Relaxed structures from a DFT study of Mn substituting for Ni at the (110) twin boundary in MnP-type NiSi

They can include metastable forms and reference structures, such as a clean host or a free molecule. Learned potentials proposed many of the starting structures, and made any amorphous part.

A bicrystal and its third vector (MnNi71Si72, net moment 1.7 μB), relaxed in r2SCAN:
144
Lattice="5.5689 6.1081 0.0073 -5.5689 6.1081 0.0068 0.0012 0.0289 25.0585" pbc="T T T"
Ni -0.309 11.625 0.014
Si -0.962 3.3 0.405
Si -0.964 9.407 0.417
Si -1.761 6.998 0.983
Si 3.81 6.997 0.973
Ni 0.388 1.607 1.335
Ni -2.457 4.822 1.296
Ni 3.112 4.821 1.303
Ni 0.386 7.716 1.336
Si -4.616 5.46 1.922
Si 0.955 5.46 1.93
Si 1.89 3.072 2.239
Si 1.888 9.181 2.236
Ni -0.345 3.755 2.724
Ni -0.348 9.864 2.736
Ni -3.113 6.892 2.871
Ni 2.457 6.896 2.863
Si -0.906 1.53 3.262
Si -0.906 7.639 3.28
Si -1.846 5.162 3.625
Si 3.717 5.162 3.633
Ni -2.441 2.939 4.183
Ni -5.225 5.919 4.152
Ni 0.346 5.92 4.159
Ni -2.442 9.047 4.204
Si 0.943 9.77 4.644
Si 0.942 3.666 4.652
Si -3.714 7.341 5.094
Si 1.855 7.343 5.087
Ni -0.341 1.966 5.517
Ni -0.342 8.075 5.536
Ni -3.122 5.085 5.559
Ni 2.447 5.085 5.577
Si -0.922 5.803 6.064
Si 4.637 5.806 6.063
Si -1.859 3.368 6.447
Si -1.864 9.473 6.475
Ni 0.332 10.199 6.939
Ni 0.34 4.087 6.957
Ni -2.436 7.21 7.002
Ni 3.125 7.206 6.996
Si 0.934 1.827 7.434
Si 0.935 7.947 7.436
Si -3.735 5.514 7.848
Si 1.85 5.503 7.882
Ni -0.333 6.246 8.339
Ni 5.217 6.233 8.323
Ni 2.445 3.242 8.388
Ni 2.431 9.379 8.363
Si -0.951 4.027 8.871
Si -0.931 10.117 8.898
Si -1.862 7.64 9.284
Si 3.687 7.655 9.25
Ni 0.303 2.301 9.627
Ni 0.347 8.392 9.66
Ni -2.461 5.422 9.763
Ni 3.136 5.426 9.8
Si -4.693 6.113 10.272
Si 0.905 6.111 10.299
Si 1.816 3.729 10.604
Si 1.839 9.827 10.597
Ni -0.328 4.364 11.202
Ni 2.414 7.574 11.198
Ni -0.32 10.458 11.218
Mn -3.207 7.582 11.251
Si -0.999 2.185 11.539
Si -1.02 8.287 11.566
Si -1.783 5.889 12.069
Si 3.766 5.887 12.116
Ni -2.458 3.668 12.509
Ni 3.115 3.689 12.53
Ni 0.302 0.617 12.572
Ni 0.338 6.743 12.551
Si 0.961 8.969 12.932
Si 0.978 2.86 12.959
Si -3.769 5.282 13.469
Si 1.786 5.272 13.51
Ni -0.375 4.553 13.849
Ni -3.121 7.474 13.913
Ni 2.457 7.459 13.853
Ni -0.363 10.667 13.875
Si -0.948 6.813 14.461
Si 4.615 6.815 14.474
Si -1.881 3.095 14.765
Si -1.871 9.219 14.784
Ni 0.344 2.42 15.274
Ni 0.349 8.529 15.261
Ni -2.45 5.383 15.387
Ni 3.115 5.391 15.413
Si 0.905 4.646 15.804
Si 0.913 10.754 15.8
Si -3.724 7.11 16.19
Si 1.845 7.122 16.173
Ni 2.444 3.233 16.728
Ni -0.345 6.362 16.702
Ni 5.227 6.358 16.702
Ni 2.442 9.347 16.727
Si -0.942 2.507 17.179
Si -0.936 8.615 17.191
Si -1.852 4.941 17.613
Si 3.717 4.935 17.627
Ni 0.344 4.204 18.065
Ni -2.443 7.196 18.121
Ni 3.123 7.194 18.112
Ni 0.344 10.313 18.068
Si -4.639 6.476 18.612
Si 0.926 6.475 18.602
Si 1.863 2.806 18.994
Si 1.861 8.912 18.992
Ni -0.333 2.086 19.478
Ni -3.122 5.074 19.526
Ni 2.445 5.074 19.534
Ni -0.334 8.195 19.494
Si -0.926 4.343 19.967
Si -0.927 10.45 19.983
Si -1.839 6.774 20.421
Si 3.729 6.773 20.413
Ni -2.437 2.919 20.893
Ni -5.222 6.048 20.86
Ni 0.346 6.049 20.867
Ni -2.437 9.03 20.911
Si 0.937 2.164 21.429
Si 0.937 8.272 21.428
Si -3.687 4.639 21.783
Si 1.879 4.64 21.791
Ni -0.326 3.895 22.191
Ni -0.325 10.003 22.207
Ni -3.129 6.865 22.338
Ni 2.44 6.865 22.331
Si -0.893 6.183 22.83
Si 4.675 6.183 22.822
Si -1.829 2.463 23.124
Si -1.828 8.569 23.139
Ni -2.395 4.719 23.718
Ni 3.173 4.718 23.725
Ni 0.329 1.822 23.758
Ni 0.331 7.932 23.757
Si 1.026 4 24.088
Si 1.028 10.108 24.088
Si -3.744 6.41 24.657
Si 1.824 6.409 24.651
Ni -0.309 5.547 25.06
Ni -3.093 8.629 25.059
Ni 2.477 8.629 25.053
